Relaxed crystal structures

YbZnGa (P63/mmc), relaxed in r2SCAN:
{"group": "P6_3/mmc", "cell": {"a": 4.416, "c": 7.087}, "sites": [["Yb", "2a", 0, 0, 0], ["Zn", "2c", "1/3", "2/3", 0.25], ["Ga", "2d", "1/3", "2/3", 0.75]]}

YbGaAl (P63mc), relaxed in BEEF-vdW:
{"group": "P6_3mc", "cell": {"a": 4.538, "c": 7.138}, "sites": [["Yb", "2a", 0, 0, 0], ["Al", "2b", "1/3", "2/3", 0.2192], ["Ga", "2b", "1/3", "2/3", 0.7929]]}

YbGaAl (P63mc), relaxed in r2SCAN:
{"group": "P6_3mc", "cell": {"a": 4.471, "c": 7.084}, "sites": [["Yb", "2a", 0, 0, 0], ["Al", "2b", "1/3", "2/3", 0.2188], ["Ga", "2b", "1/3", "2/3", 0.7952]]}

YbInGa (P63mc), relaxed in BEEF-vdW:
{"group": "P6_3mc", "cell": {"a": 4.783, "c": 7.446}, "sites": [["Yb", "2a", 0, 0, 0], ["In", "2b", "1/3", "2/3", 0.2214], ["Ga", "2b", "1/3", "2/3", 0.8087]]}

YbAlSi (Cmcm), relaxed in r2SCAN:
{"group": "Cmcm", "cell": {"a": 3.9, "b": 10.444, "c": 5.69}, "sites": [["Yb", "4c", 0, 0.3052, 0.25], ["Al", "4a", 0, 0, 0], ["Si", "4c", 0, 0.5998, 0.25]]}

CaAlSi (Cmcm), relaxed in r2SCAN:
{"group": "Cmcm", "cell": {"a": 3.891, "b": 11.04, "c": 5.805}, "sites": [["Ca", "4c", 0, 0.3018, 0.25], ["Al", "4a", 0, 0, 0], ["Si", "4c", 0, 0.5938, 0.25]]}

YbCuGe (P63/mmc), relaxed in BEEF-vdW:
{"group": "P6_3/mmc", "cell": {"a": 4.277, "c": 7.587}, "sites": [["Yb", "2a", 0, 0, 0], ["Cu", "2c", "1/3", "2/3", 0.25], ["Ge", "2d", "1/3", "2/3", 0.75]]}

YbGaAl (P-3m1), relaxed in r2SCAN:
{"group": "P-3m1", "cell": {"a": 4.496, "c": 7.059}, "sites": [["Yb", "2c", 0, 0, 0.2528], ["Al", "2d", "1/3", "2/3", 0.0347], ["Ga", "2d", "1/3", "2/3", 0.4544]]}

YbBeSi (P4/nmm), relaxed in BEEF-vdW:
{"group": "P4/nmm", "origin": 2, "cell": {"a": 4.014, "c": 6.426}, "sites": [["Yb", "2c", 0.25, 0.25, 0.6863], ["Be", "2a", 0.75, 0.25, 0], ["Si", "2c", 0.25, 0.25, 0.2012]]}

YbAlSi (I41md), relaxed in r2SCAN:
{"group": "I4_1md", "cell": {"a": 4.123, "c": 14.532}, "sites": [["Yb", "4a", 0, 0, 0], ["Al", "4a", 0, 0, 0.4175], ["Si", "4a", 0, 0, 0.582]]}
